Relaxed surfaces of GeSi3 (R-3m)

Miller indices refer to the conventional cell with roughly a = 3.9 Å, c = 38.0 Å. A slab's termination, or an adsorbate's site, needn't be the most stable one. Unless it was free, the lattice is the bulk crystal's, which may come from another functional.

A (0001) slab (2 Ge and 6 Si atoms), relaxed in r2SCAN+rVV10:
8
Lattice="3.8786 0 0 -1.9393 3.3589 0 0 0 24.1125" pbc="T T F"
Ge 0 0 7.04
Si 0 2.239 7.743
Si 0 2.239 10.119
Si 1.939 1.12 10.875
Si 1.939 1.12 13.238
Si 0 0 13.994
Si 0 0 16.37
Ge 0 2.239 17.073

A (01-15) slab (16 Ge and 48 Si atoms), relaxed in r2SCAN+rVV10:
64
Lattice="7.7571 0 0 1.9393 13.8423 0 0 0 25.5684" pbc="T T F"
Si 3.863 2.347 7.074
Si 8.996 11.595 7.085
Ge 2.459 7.346 7.443
Si 6.741 11.76 7.48
Si 7.753 2.272 7.766
Si 3.917 0.042 7.978
Ge 4.823 7.425 8.076
Si 1.919 13.699 8.073
Si 5.69 3.223 8.348
Si 2.043 3.27 8.377
Ge 1.93 9.648 8.497
Ge 5.818 9.717 8.497
Si 5.789 5.473 9.187
Si 2.015 5.572 9.161
Si 3.922 13.651 9.321
Si 7.742 13.688 9.426
Si 7.748 9.742 9.924
Si 3.87 9.955 9.897
Si 1.923 1.931 10.336
Si 5.799 1.974 10.389
Ge 7.775 5.821 10.522
Ge 3.891 5.8 10.679
Si 7.769 11.895 10.921
Si 3.904 12.015 10.982
Ge 3.891 8.13 11.543
Si 7.751 2.209 11.65
Ge 7.723 8.03 11.59
Si 3.856 2.241 11.663
Si 1.926 12.246 12.24
Si 5.864 12.213 12.268
Si 7.762 4.382 12.501
Si 3.917 4.37 12.617
Si 1.926 8.412 12.891
Si 5.816 8.332 13.004
Si 3.9 0.518 13.262
Si 7.706 0.522 13.266
Si 1.958 10.546 13.841
Ge 1.935 4.714 13.882
Si 5.877 10.495 13.873
Ge 5.869 4.628 13.994
Si 1.92 0.765 14.502
Si 5.799 0.826 14.631
Ge 1.964 6.998 14.828
Ge 5.791 6.88 14.984
Si 3.917 10.749 15.115
Si 7.81 10.84 15.185
Si 1.942 2.904 15.464
Si 5.825 2.915 15.722
Si 3.905 12.881 16.077
Si 7.75 12.957 16.214
Si 7.797 7.261 16.29
Si 3.81 7.144 16.372
Ge 7.858 2.944 17.024
Ge 3.784 3.158 16.999
Si 3.968 9.454 17.13
Si 7.694 9.519 17.16
Ge 0.962 5.28 17.426
Si 5.799 12.733 17.53
Si 1.999 12.917 17.454
Si 1.974 10.516 17.755
Si 2.965 1.024 17.958
Ge 3.323 5.425 18.14
Si 5.798 10.385 18.386
Si 0.738 1.118 18.595

A (10-11) slab (8 Ge and 24 Si atoms), relaxed in r2SCAN+rVV10:
32
Lattice="3.8786 0 0 -1.9393 12.7092 0 0 0 27.076" pbc="T T F"
Si 1.939 6.195 7.305
Si 0 7.489 7.676
Ge 0 1.071 8.166
Si 0 9.743 8.212
Ge 1.939 11.154 8.595
Si 1.939 2.119 9.22
Si 1.939 4.609 9.17
Si 0 7.752 10.129
Si 0 5.341 10.333
Si 1.939 10.874 11.007
Si 1.939 8.547 11.206
Ge 1.939 1.562 11.625
Ge 0 11.847 11.993
Si 0 4.748 12.606
Si 0 2.404 12.743
Si 1.939 7.965 13.462
Si 1.939 5.632 13.614
Si 0 11.193 14.333
Si 0 8.849 14.47
Ge 0 1.75 15.083
Ge 1.939 12.035 15.451
Si 1.939 5.05 15.87
Si 1.939 2.723 16.069
Si 0 8.256 16.743
Si 0 5.845 16.946
Si 1.939 8.988 17.906
Si 1.939 11.478 17.856
Ge 1.939 2.443 18.481
Si 0 3.854 18.864
Ge 0 12.526 18.91
Si 0 6.108 19.4
Si 1.939 7.402 19.771

A (01-18) slab (16 Ge and 48 Si atoms), relaxed in r2SCAN+rVV10:
64
Lattice="7.7571 0 0 0 15.5081 0 0 0 23.5592" pbc="T T F"
Ge 3.883 13.325 6.631
Si 0.004 5.306 6.865
Si 3.883 5.292 6.904
Si 0.004 0.469 6.953
Ge 0.004 13.664 7.497
Si 3.883 0.051 7.601
Si 0.004 7.491 7.553
Si 3.883 7.477 7.562
Si 1.928 4.918 8.227
Si 5.837 4.918 8.227
Si 2.093 12.798 8.216
Si 5.672 12.798 8.216
Ge 1.946 8.611 8.297
Ge 5.82 8.611 8.297
Si 1.851 0.893 8.407
Si 5.914 0.893 8.407
Ge 1.957 10.777 9.531
Ge 5.808 10.777 9.531
Si 1.934 2.964 9.574
Si 5.831 2.964 9.574
Si 1.937 6.634 9.812
Si 5.829 6.634 9.812
Si 1.96 14.504 9.863
Si 5.805 14.504 9.863
Si 3.883 2.956 10.944
Si 0.004 10.767 10.943
Si 0.004 2.945 10.979
Si 3.883 10.746 10.979
Ge 0.004 6.688 11.183
Ge 3.883 6.703 11.158
Si 0.004 14.496 11.173
Si 3.883 14.471 11.21
Si 0.004 1.009 12.332
Si 3.883 1.034 12.295
Ge 0.004 8.816 12.323
Ge 3.883 8.801 12.348
Si 3.883 4.759 12.526
Si 0.004 12.559 12.526
Si 0.004 4.738 12.562
Si 3.883 12.548 12.562
Si 1.96 1.001 13.643
Si 5.805 1.001 13.643
Si 1.937 8.87 13.694
Si 5.829 8.87 13.694
Si 1.934 12.54 13.932
Si 5.831 12.54 13.932
Ge 1.957 4.727 13.975
Ge 5.808 4.727 13.975
Si 1.851 14.612 15.099
Si 5.914 14.612 15.099
Ge 1.946 6.894 15.208
Ge 5.82 6.894 15.208
Si 2.093 2.707 15.289
Si 5.672 2.707 15.289
Si 1.928 10.587 15.279
Si 5.837 10.587 15.279
Si 3.883 8.028 15.944
Si 3.883 15.453 15.905
Ge 0.004 1.841 16.009
Si 0.004 8.013 15.953
Si 0.004 10.198 16.641
Si 3.883 10.213 16.602
Si 0.004 15.035 16.553
Ge 3.883 2.18 16.875
